Relaxed crystal structures

Mg3(BO3)2 (Pnnm), relaxed in r2SCAN+rVV10:
{"group": "Pnnm", "cell": {"a": 4.491, "b": 5.371, "c": 8.386}, "sites": [["Mg", "2a", 0, 0, 0], ["Mg", "4f", 0, 0.5, 0.1866], ["B", "4g", 0.4536, 0.2559, 0], ["O", "4g", 0.2505, 0.6787, 0], ["O", "8h", 0.2023, 0.7044, 0.3605]]}

AgMg2AlSe4 (I-42m), relaxed in r2SCAN+rVV10:
{"group": "I-42m", "cell": {"a": 5.971, "c": 11.284}, "sites": [["Ag", "2a", 0, 0, 0], ["Mg", "4d", 0, 0.5, 0.25], ["Al", "2b", 0, 0, 0.5], ["Se", "8i", 0.2307, 0.2307, 0.3775]]}
